Relaxed point defects in Ag2HgGeTeSe3 (Cm)

Each is one defect in a periodic cell, named by the atoms that it adds and removes. Nearby atoms may have rearranged, and its site needn't be the most stable one. Unless it was free, the lattice is the bulk crystal's, which may come from another functional.

One interstitial Cd atom (Ag12CdGe6Hg6Se18Te6, charge +2), relaxed in r2SCAN+rVV10:
49
Lattice="8.4717 -4.1739 -6.0052 4.3979 -8.3478 6.0854 -4.3979 -8.3478 -6.0854" pbc="T T T"
Hg 5.925 -12.518 -9.094
Se 4.229 -8.36 -7.79
Te 3.765 -12.53 -7.39
Ag 4.734 -14.829 -6.18
Ag -0.183 -10.87 -6.151
Ag 4.276 -10.212 -5.967
Ag 4.439 -6.495 -6.043
Se 2.374 -14.977 -4.727
Se 1.87 -9.946 -4.69
Se 6.5 -18.97 -4.569
Se 6.697 -14.505 -4.574
Se -2.279 -10.564 -4.608
Se 2.195 -6.214 -4.624
Se -2.292 -6.08 -4.569
Se 6.489 -6.011 -4.553
Se 6.345 -10.594 -4.38
Hg 1.28 -13.31 -3.167
Ge 1.847 -8.057 -3.198
Ge 10.558 -16.687 -3.064
Ge 6.497 -12.648 -3.113
Cd 3.733 -10.801 -3.109
Ge 10.46 -8.308 -3.115
Ge 6.252 -4.137 -3.096
Hg 6.262 -16.765 -3.043
Hg 1.761 -4.107 -3.023
Hg 6.259 -8.032 -2.868
Se 4.476 -12.958 -1.855
Se -0.069 -8.124 -1.831
Se 4.264 -4.365 -1.828
Se 8.606 -8.464 -1.649
Te 4.008 -16.808 -1.465
Te -0.414 -12.111 -1.513
Te 8.431 -12.514 -1.409
Te 3.86 -8.348 -1.445
Te -0.403 -4.092 -1.37
Ag 0.148 -14.418 -0.173
Ag 4.442 -10.899 -0.23
Ag 0.145 -1.682 -0.12
Ag 0.439 -9.739 0.081
Ag 0.094 -6.404 0.116
Ag 4.536 -5.956 0.204
Ag 4.332 -14.653 0.266
Ag 8.702 -10.303 0.254
Se 6.411 -10.312 1.446
Se 2.4 -10.65 1.458
Se 2.247 -6.052 1.493
Ge 6.434 -8.455 2.912
Hg 2.153 -8.421 2.955
Se 4.522 -8.124 4.266

One interstitial Cd atom (Ag12CdGe6Hg6Se18Te6), loosely relaxed in r2SCAN+rVV10:
49
Lattice="8.4717 -4.1739 -6.0052 4.3979 -8.3478 6.0854 -4.3979 -8.3478 -6.0854" pbc="T T T"
Ge 1.912 -12.325 -9.182
Hg 5.954 -12.499 -9.039
Se 4.236 -8.356 -7.716
Te 3.765 -12.512 -7.367
Ag 4.503 -14.885 -6.076
Ag 0.053 -10.766 -6.085
Ag 4.322 -10.246 -5.902
Ag 4.215 -6.496 -5.817
Se 2.246 -14.858 -4.659
Se 6.47 -5.71 -4.678
Se -2.115 -6.118 -4.557
Se 6.454 -18.778 -4.504
Se 6.531 -14.66 -4.519
Se 6.483 -10.862 -4.538
Se -2.096 -10.617 -4.519
Se 2.014 -10.248 -4.484
Se 1.959 -6.481 -4.442
Cd 7.649 -8.215 -4.308
Hg 4.938 -8.378 -3.796
Hg 2 -12.632 -3.178
Ge 10.464 -16.686 -3.122
Ge 6.414 -12.746 -3.132
Hg 10.528 -12.579 -3.097
Ge -2.088 -12.549 -3.094
Hg 1.932 -4.11 -3.087
Ge 1.712 -8.385 -2.975
Hg 6.195 -16.705 -2.839
Se 4.423 -12.541 -1.858
Se 8.729 -8.363 -1.842
Se 4.34 -4.245 -1.8
Se -0.189 -8.313 -1.601
Te -0.356 -4.155 -1.509
Te -0.123 -12.624 -1.418
Te 8.345 -12.646 -1.386
Te 3.907 -16.73 -1.341
Te 3.662 -8.5 -1.259
Ag 8.854 -10.273 -0.081
Ag 4.59 -6.177 -0.109
Ag 4.436 -14.331 -0.038
Ag 4.682 -10.81 0.023
Ag 0.244 -10.285 0.008
Ag 0.27 -1.873 -0.034
Ag 0.192 -14.983 0.107
Ag 0.246 -6.348 0.1
Se 2.375 -10.641 1.415
Se 6.695 -10.249 1.498
Se 2.414 -6.071 1.491
Ge 6.438 -8.352 2.933
Se 4.477 -8.358 4.244

One interstitial Cd atom (Ag12CdGe6Hg6Se18Te6, charge +1, atomic moments summing to 0.7 μB), relaxed in r2SCAN+rVV10:
49
Lattice="8.4717 -4.1739 -6.0052 4.3979 -8.3478 6.0854 -4.3979 -8.3478 -6.0854" pbc="T T T"
Hg 5.987 -12.463 -9.029
Se 4.174 -8.37 -7.812
Te 3.773 -12.513 -7.401
Ag 4.457 -14.857 -6.078
Ag 0.028 -10.754 -6.1
Ag 4.253 -10.189 -5.949
Ag 4.21 -6.574 -5.907
Se 6.451 -5.831 -4.697
Se 2.225 -14.853 -4.629
Se 6.467 -10.784 -4.62
Se -2.116 -6.086 -4.553
Se 6.445 -18.86 -4.523
Se 6.502 -14.521 -4.544
Se -2.085 -10.608 -4.491
Se 2.008 -10.234 -4.51
Se 1.987 -6.462 -4.477
Cd 7.781 -8.259 -4.288
Hg 4.943 -8.375 -3.815
Hg 2.006 -12.609 -3.186
Ge 10.491 -16.687 -3.082
Ge 6.37 -12.635 -3.104
Ge -2.04 -12.534 -3.051
Hg 1.954 -4.089 -3.13
Ge 6.281 -4.057 -3.1
Hg 6.116 -16.669 -3.015
Hg 10.543 -12.574 -2.992
Ge 1.729 -8.361 -3.008
Se 4.393 -12.515 -1.831
Se 8.769 -8.375 -1.805
Se 4.324 -4.262 -1.788
Se -0.149 -8.332 -1.61
Te -0.318 -4.262 -1.503
Te 3.934 -16.72 -1.362
Te -0.08 -12.604 -1.382
Te 8.309 -12.623 -1.37
Te 3.724 -8.474 -1.334
Ag 4.577 -6.183 -0.084
Ag 0.311 -2.007 -0.06
Ag 4.42 -14.344 -0.029
Ag 0.256 -10.27 0.049
Ag 8.809 -10.28 -0.032
Ag 0.196 -14.965 0.107
Ag 4.593 -10.783 0.055
Ag 0.348 -6.439 0.141
Se 2.357 -10.629 1.495
Se 6.634 -10.221 1.496
Se 2.454 -6.084 1.562
Ge 6.416 -8.345 2.964
Se 4.486 -8.401 4.325

One interstitial Cd atom (Ag12CdGe6Hg6Se18Te6, charge +2), relaxed in HSE06:
49
Lattice="8.4717 -4.1739 -6.0052 4.3979 -8.3478 6.0854 -4.3979 -8.3478 -6.0854" pbc="T T T"
Hg 6.023 -12.505 -9.089
Se 4.278 -8.323 -7.772
Te 3.799 -12.518 -7.461
Ag 4.683 -14.779 -6.17
Ag -0.218 -10.81 -6.13
Ag 4.253 -10.237 -6.002
Ag 4.362 -6.417 -6.029
Ag 8.498 -10.516 -5.889
Se 2.327 -14.997 -4.73
Se 1.889 -9.962 -4.655
Se 6.648 -14.506 -4.554
Se -2.31 -10.568 -4.592
Se 2.128 -6.238 -4.625
Se -2.323 -6.065 -4.558
Se 6.442 -18.971 -4.539
Se 6.437 -6.014 -4.535
Se 6.315 -10.614 -4.352
Hg 1.311 -13.331 -3.153
Ge 1.872 -8.075 -3.204
Ge 10.576 -16.684 -3.072
Ge 6.496 -12.65 -3.11
Cd 3.763 -10.801 -3.109
Ge 10.468 -8.317 -3.137
Ge 6.261 -4.142 -3.096
Hg 6.357 -16.755 -3.022
Hg 1.861 -4.113 -3.023
Hg 6.349 -8.022 -2.85
Se 4.501 -12.912 -1.831
Se -0.021 -8.13 -1.813
Se 4.301 -4.33 -1.795
Te -0.416 -12.138 -1.558
Se 8.651 -8.457 -1.638
Te 4.045 -16.794 -1.52
Te 8.46 -12.506 -1.48
Te 3.894 -8.341 -1.51
Te -0.363 -4.097 -1.442
Ag 4.415 -10.855 -0.186
Ag 0.076 -14.409 -0.134
Ag 0.088 -1.729 -0.115
Ag 0.377 -9.82 0.072
Ag 4.273 -14.692 0.243
Ag 8.66 -10.359 0.232
Ag 4.476 -6.026 0.175
Se 2.368 -10.643 1.47
Se 6.407 -10.316 1.48
Se 2.216 -6.056 1.495
Ge 6.459 -8.458 2.914
Hg 2.253 -8.42 2.967
Se 4.569 -8.136 4.285

One interstitial Cd atom (Ag12CdGe6Hg6Se18Te6, charge +1, atomic moments summing to 0.7 μB), loosely relaxed in HSE06:
49
Lattice="8.4717 -4.1739 -6.0052 4.3979 -8.3478 6.0854 -4.3979 -8.3478 -6.0854" pbc="T T T"
Hg 6.072 -12.461 -9.028
Se 4.219 -8.364 -7.777
Te 3.81 -12.503 -7.479
Ag 4.397 -14.816 -6.091
Ag -0.024 -10.699 -6.088
Ag 4.209 -10.232 -5.947
Ag 4.165 -6.516 -5.911
Se 6.425 -5.85 -4.676
Se 2.187 -14.846 -4.611
Se 6.434 -10.776 -4.608
Se 6.399 -18.863 -4.503
Se 6.456 -14.523 -4.538
Se -2.118 -10.619 -4.474
Se 1.994 -10.23 -4.505
Se 1.979 -6.472 -4.461
Se -2.162 -6.077 -4.542
Cd 7.828 -8.263 -4.269
Hg 5.001 -8.365 -3.78
Hg 2.1 -12.596 -3.169
Ge 10.518 -16.699 -3.056
Ge 6.376 -12.638 -3.119
Ge -2.026 -12.54 -3.055
Hg 2.049 -4.102 -3.106
Ge 6.294 -4.063 -3.109
Hg 6.213 -16.666 -2.995
Hg 10.635 -12.567 -2.988
Ge 1.733 -8.369 -3.03
Se 4.436 -12.531 -1.8
Se 8.811 -8.378 -1.812
Se 4.372 -4.246 -1.759
Se -0.119 -8.361 -1.611
Te 8.341 -12.621 -1.451
Te -0.275 -4.257 -1.541
Te 3.964 -16.72 -1.424
Te -0.056 -12.605 -1.446
Te 3.695 -8.465 -1.38
Ag 4.523 -6.21 -0.067
Ag 0.281 -2.027 -0.06
Ag 4.383 -14.394 -0.01
Ag 8.759 -10.313 -0.034
Ag 0.126 -14.903 0.1
Ag 4.528 -10.733 0.058
Ag 0.206 -10.333 0.056
Ag 0.289 -6.415 0.123
Se 2.312 -10.647 1.524
Se 6.595 -10.238 1.51
Se 2.397 -6.08 1.569
Ge 6.438 -8.349 2.951
Se 4.53 -8.388 4.334

One interstitial Cd atom (Ag12CdGe6Hg6Se18Te6), loosely relaxed in HSE06:
49
Lattice="8.4717 -4.1739 -6.0052 4.3979 -8.3478 6.0854 -4.3979 -8.3478 -6.0854" pbc="T T T"
Ge 1.935 -12.32 -9.213
Hg 6.038 -12.495 -9.036
Se 4.286 -8.356 -7.675
Te 3.797 -12.499 -7.445
Ag 4.442 -14.863 -6.105
Ag 0.006 -10.711 -6.084
Ag 4.283 -10.292 -5.885
Ag 4.178 -6.457 -5.806
Se 6.453 -5.686 -4.691
Se 2.216 -14.852 -4.645
Se 6.4 -18.759 -4.491
Se 6.479 -14.669 -4.52
Se 6.449 -10.869 -4.505
Se -2.121 -10.623 -4.516
Se 1.997 -10.241 -4.481
Se -2.176 -6.095 -4.538
Se 1.95 -6.486 -4.417
Cd 7.674 -8.2 -4.288
Hg 4.949 -8.375 -3.755
Hg 2.119 -12.615 -3.16
Ge 10.499 -16.691 -3.079
Ge 6.43 -12.76 -3.146
Ge -2.065 -12.555 -3.113
Hg 2.041 -4.118 -3.059
Ge 1.724 -8.392 -2.986
Hg 6.287 -16.696 -2.83
Se 8.78 -8.379 -1.86
Se 4.475 -12.582 -1.821
Se 4.402 -4.224 -1.781
Se -0.173 -8.342 -1.616
Te 8.382 -12.666 -1.457
Te -0.084 -12.617 -1.494
Te -0.298 -4.169 -1.537
Te 3.94 -16.715 -1.396
Te 3.624 -8.5 -1.268
Ag 8.784 -10.31 -0.083
Ag 4.553 -6.197 -0.103
Ag 4.384 -14.381 0.01
Ag 4.609 -10.78 0.025
Ag 0.19 -10.338 0.016
Ag 0.242 -1.894 -0.046
Ag 0.112 -14.915 0.093
Ag 0.175 -6.351 0.094
Se 2.328 -10.661 1.456
Se 6.639 -10.252 1.507
Se 2.371 -6.067 1.482
Hg 2.146 -8.39 2.907
Ge 6.46 -8.349 2.922
Se 4.52 -8.346 4.254
